Relaxed point defects in Nb2NiFeSi2 (Pmc21)

Each is one defect in a periodic cell, named by the atoms that it adds and removes. Nearby atoms may have rearranged, and its site needn't be the most stable one. Unless it was free, the lattice is the bulk crystal's, which may come from another functional.

One Nb vacancy (Fe8Nb15Ni8Si16, net moment 1 μB), relaxed in r2SCAN:
47
Lattice="0 -7.1184 -6.2858 0 7.1184 -6.2858 7.26 0 6.2858" pbc="T T T"
Nb 0.003 0.542 -9.256
Ni 0.004 -2.229 -8.482
Si 1.804 -0.929 -7.946
Si 0.001 -4.448 -7.699
Si 0.022 2.663 -7.669
Fe 1.813 1.286 -7.142
Nb 1.784 -3.038 -6.365
Nb 1.86 4.059 -6.387
Fe 0.103 -0.505 -6.169
Nb 3.695 -0.525 -6.16
Ni 0 -4.862 -5.335
Ni 0.01 2.213 -5.343
Ni 3.629 2.231 -5.349
Si 1.819 0.889 -4.854
Si 1.797 -6.168 -4.831
Si 5.46 0.948 -4.838
Si 3.641 -2.626 -4.53
Si 0.022 4.464 -4.544
Si 3.721 4.587 -4.486
Fe 1.805 -1.311 -4.022
Fe 5.476 -1.303 -3.97
Fe 1.832 5.816 -3.983
Nb 5.457 -4.096 -3.302
Nb 1.803 -4.038 -3.265
Nb 1.842 3.043 -3.292
Nb 5.447 3.061 -3.255
Nb 3.647 -6.61 -3.011
Nb 0.004 0.524 -2.989
Nb 3.666 0.517 -2.99
Ni 0.028 -2.244 -2.176
Ni 3.678 -2.226 -2.198
Ni 3.596 4.862 -2.167
Si 5.449 6.121 -1.826
Si 1.828 -0.957 -1.725
Si 5.501 -0.911 -1.604
Si 3.642 -4.475 -1.41
Si 3.605 2.631 -1.372
Fe 5.467 -5.814 -0.873
Fe 1.774 1.297 -0.867
Fe 5.471 1.329 -0.857
Nb 5.446 -3.052 -0.078
Nb 5.446 4.072 -0.134
Nb 3.571 -0.467 0.118
Nb 7.241 6.585 0.139
Ni 3.637 2.237 0.951
Si 5.479 0.836 1.41
Si 7.171 -2.499 1.786

One Fe vacancy (Fe7Nb16Ni8Si16, net moment 1.8 μB), relaxed in r2SCAN:
47
Lattice="0 -7.1184 -6.2858 0 7.1184 -6.2858 7.26 0 6.2858" pbc="T T T"
Si 1.815 -0.885 -7.987
Si 0.096 2.548 -7.641
Nb 1.815 -3.041 -6.444
Nb 1.815 4.082 -6.414
Nb 0.002 -0.506 -6.159
Nb 3.628 -0.506 -6.159
Nb 0.013 6.604 -6.151
Ni 0.009 -4.879 -5.363
Ni 3.656 2.267 -5.318
Si 1.815 1.001 -4.969
Si 5.448 0.953 -4.856
Si 1.815 -6.174 -4.835
Si 0.007 -2.646 -4.573
Si 3.623 -2.646 -4.573
Si 3.647 4.496 -4.534
Fe 1.815 -1.291 -4.03
Fe 5.414 -1.29 -4.024
Fe 1.815 5.815 -4.012
Nb 5.407 -4.049 -3.254
Nb 1.815 3.058 -3.288
Nb 5.483 3.069 -3.254
Nb 1.815 -4.061 -3.238
Nb 3.658 -6.635 -3.033
Nb 0.03 0.534 -3.024
Nb 3.6 0.534 -3.024
Nb 7.232 0.483 -3.033
Ni 0.007 -2.236 -2.216
Ni 3.623 -2.236 -2.216
Ni 7.253 -2.231 -2.206
Ni 3.637 4.887 -2.206
Si 1.815 -0.929 -1.717
Si 5.426 -0.932 -1.71
Si 5.464 6.187 -1.71
Si 3.534 -4.57 -1.355
Si 7.245 -4.482 -1.413
Si 3.645 2.636 -1.413
Fe 5.414 -5.808 -0.869
Fe 1.815 1.319 -0.868
Fe 5.476 1.31 -0.869
Nb 5.418 -3.063 -0.144
Nb 5.472 4.056 -0.144
Nb 3.617 -0.514 0.135
Ni 3.621 2.24 0.923
Ni 7.234 2.267 0.968
Si 5.442 0.953 1.429
Si 7.243 4.496 1.752
Fe 5.476 -1.29 2.262

One Ni vacancy (Fe8Nb16Ni7Si16), relaxed in r2SCAN:
47
Lattice="0 -7.1184 -6.2858 0 7.1184 -6.2858 7.26 0 6.2858" pbc="T T T"
Nb 0 0.491 -9.308
Ni 0 -2.235 -8.521
Si 1.815 -0.946 -7.978
Si 0 -4.509 -7.667
Si 0 2.615 -7.706
Fe 1.825 1.309 -7.157
Nb 1.776 -3.098 -6.422
Nb 1.812 4.059 -6.428
Nb 0 6.618 -6.162
Nb 0 -0.532 -6.143
Nb 3.662 -0.511 -6.143
Ni 0 2.227 -5.366
Ni 3.653 2.234 -5.362
Si 1.722 -6.093 -4.885
Si 1.825 0.931 -4.862
Si 5.538 1.025 -4.885
Si 3.63 -2.64 -4.563
Si 0 4.489 -4.563
Si 3.63 4.478 -4.563
Si 0 -2.666 -4.547
Fe 1.815 -1.313 -4.021
Fe 5.44 -1.293 -4.018
Fe 1.82 5.825 -4.018
Nb 5.454 -4.068 -3.291
Nb 1.819 -4.039 -3.26
Nb 1.807 3.05 -3.291
Nb 5.442 3.079 -3.26
Nb 3.602 -6.61 -3.029
Nb 0 0.516 -3.015
Nb 3.658 0.508 -3.029
Ni 0 -2.227 -2.201
Ni 3.643 -2.236 -2.211
Ni 3.618 4.882 -2.211
Si 1.826 -0.941 -1.728
Si 5.445 -0.945 -1.693
Si 5.434 6.178 -1.728
Si 3.63 -4.479 -1.425
Si 3.631 2.64 -1.425
Fe 5.421 -5.828 -0.901
Fe 1.839 1.29 -0.901
Fe 5.435 1.309 -0.871
Nb 5.484 -3.098 -0.136
Nb 5.448 4.058 -0.142
Nb 3.598 -0.512 0.143
Ni 3.607 2.234 0.924
Si 5.435 0.931 1.424
Fe 5.445 -1.314 2.265

One Si vacancy (Fe8Nb16Ni8Si15), relaxed in r2SCAN:
47
Lattice="0 -7.1184 -6.2858 0 7.1184 -6.2858 7.26 0 6.2858" pbc="T T T"
Nb 0 0.506 -9.294
Ni 0 -2.243 -8.498
Si 1.813 -0.921 -7.99
Si 0 -4.504 -7.688
Fe 1.559 1.449 -7.244
Nb 1.738 4.029 -6.461
Nb 1.822 -3.064 -6.432
Nb 0 6.575 -6.161
Nb 0 -0.541 -6.122
Nb 3.637 -0.537 -6.141
Ni 0 -4.89 -5.357
Ni 3.632 2.223 -5.355
Ni 0 2.23 -5.313
Si 1.811 -6.18 -4.859
Si 1.816 0.944 -4.878
Si 5.449 0.939 -4.859
Si 0 -2.663 -4.552
Si 3.633 -2.685 -4.574
Si 3.626 4.434 -4.574
Si 0 4.448 -4.547
Fe 1.827 -1.304 -4.034
Fe 5.436 -1.324 -4.034
Fe 1.823 5.795 -4.034
Nb 5.43 -4.08 -3.259
Nb 1.83 3.038 -3.259
Nb 1.763 -4.07 -3.226
Nb 5.498 3.048 -3.226
Nb 3.624 -6.611 -3.005
Nb 0 0.506 -3.009
Nb 3.636 0.507 -3.005
Ni 0 -2.208 -2.248
Ni 3.628 -2.242 -2.221
Ni 3.632 4.877 -2.221
Si 1.819 -0.933 -1.717
Si 5.447 -0.921 -1.704
Si 5.441 6.185 -1.717
Si 3.592 -4.514 -1.387
Si 3.668 2.604 -1.387
Fe 5.7 1.448 -0.957
Fe 5.43 -5.808 -0.867
Fe 1.83 1.31 -0.867
Nb 5.522 4.029 -0.175
Nb 5.438 -3.064 -0.146
Nb 3.623 -0.537 0.145
Ni 3.628 2.223 0.931
Si 5.444 0.943 1.409
Fe 5.433 -1.305 2.251
